Relaxed crystal structures

Li2AgYBr6 (C2), relaxed in r2SCAN+rVV10:
{"group": "C2", "cell": {"a": 6.86, "b": 11.895, "c": 6.881, "beta": 109.03}, "sites": [["Li", "2a", 0, 0, 0], ["Li", "2a", 0, 0.3394, 0], ["Ag", "2b", 0, 0.509, 0.5], ["Y", "2a", 0, 0.6688, 0], ["Br", "4c", 0.2464, 0.4992, 0.2409], ["Br", "4c", 0.2367, 0.1681, 0.2363], ["Br", "4c", 0.247, 0.8376, 0.2366]]}

Lu4Y2O9 (C2/m), relaxed in r2SCAN+rVV10:
{"group": "C2/m", "cell": {"a": 13.831, "b": 3.406, "c": 8.447, "beta": 100.6}, "sites": [["Y", "4i", 0.6351, 0, 0.4859], ["Lu", "4i", 0.6911, 0, 0.1353], ["Lu", "4i", 0.968, 0, 0.1831], ["O", "4i", 0.1268, 0, 0.277], ["O", "4i", 0.8255, 0, 0.0325], ["O", "4i", 0.7903, 0, 0.3741], ["O", "4i", 0.4697, 0, 0.3394], ["O", "2b", 0, 0.5, 0]]}

Lu2O3 (C2/m), relaxed in r2SCAN+rVV10:
{"group": "C2/m", "cell": {"a": 13.688, "b": 3.378, "c": 8.389, "beta": 100.3}, "sites": [["Lu", "4i", 0.6352, 0, 0.4863], ["Lu", "4i", 0.6911, 0, 0.1374], ["Lu", "4i", 0.9675, 0, 0.1856], ["O", "4i", 0.1276, 0, 0.2809], ["O", "4i", 0.8257, 0, 0.0323], ["O", "4i", 0.7923, 0, 0.3774], ["O", "4i", 0.4698, 0, 0.3434], ["O", "2b", 0, 0.5, 0]]}

Y2O3 (P-3m1), relaxed in r2SCAN+rVV10:
{"group": "P-3m1", "cell": {"a": 3.649, "c": 5.814}, "sites": [["Y", "2d", "1/3", "2/3", 0.2486], ["O", "2d", "1/3", "2/3", 0.6469], ["O", "1a", 0, 0, 0]]}

Lu3YO6 (C2/m), relaxed in r2SCAN+rVV10:
{"group": "C2/m", "cell": {"a": 13.773, "b": 3.414, "c": 13.032, "beta": 122.1}, "sites": [["Y", "4i", 0.8599, 0, 0.49], ["Lu", "4i", 0.3718, 0, 0.2566], ["Lu", "4i", 0.8797, 0, 0.0216], ["Lu", "4i", 0.3696, 0, 0.7697], ["O", "4i", 0.2683, 0, 0.3372], ["O", "4i", 0.7522, 0, 0.1115], ["O", "4i", 0.9497, 0, 0.3749], ["O", "4i", 0.4424, 0, 0.1439], ["O", "4i", 0.9252, 0, 0.8871], ["O", "4i", 0.3527, 0, 0.5942]]}

Y2Hf4O5N4 (C2/m), relaxed in r2SCAN+rVV10:
{"group": "C2/m", "cell": {"a": 13.843, "b": 3.32, "c": 8.312, "beta": 102.12}, "sites": [["Y", "4i", 0.6321, 0, 0.4864], ["Hf", "4i", 0.6965, 0, 0.1278], ["Hf", "4i", 0.9686, 0, 0.1857], ["O", "4i", 0.1251, 0, 0.2654], ["N", "4i", 0.8265, 0, 0.0321], ["O", "4i", 0.7822, 0, 0.367], ["N", "4i", 0.4669, 0, 0.3277], ["O", "2b", 0, 0.5, 0]]}

Lu3YO6 (P21/m), relaxed in r2SCAN+rVV10:
{"group": "P2_1/m", "cell": {"a": 5.871, "b": 3.242, "c": 12.62, "beta": 89.78}, "sites": [["Y", "2e", 0.1737, 0.25, 0.1991], ["Lu", "2e", 0.6745, 0.25, 0.303], ["Lu", "2e", 0.7609, 0.25, 0.5491], ["Lu", "2e", 0.2612, 0.25, 0.9497], ["O", "2e", 0.0214, 0.25, 0.393], ["O", "2e", 0.5239, 0.25, 0.1067], ["O", "2e", 0.3621, 0.25, 0.5623], ["O", "2e", 0.8647, 0.25, 0.9373], ["O", "2e", 0.1374, 0.25, 0.7801], ["O", "2e", 0.6286, 0.25, 0.7168]]}
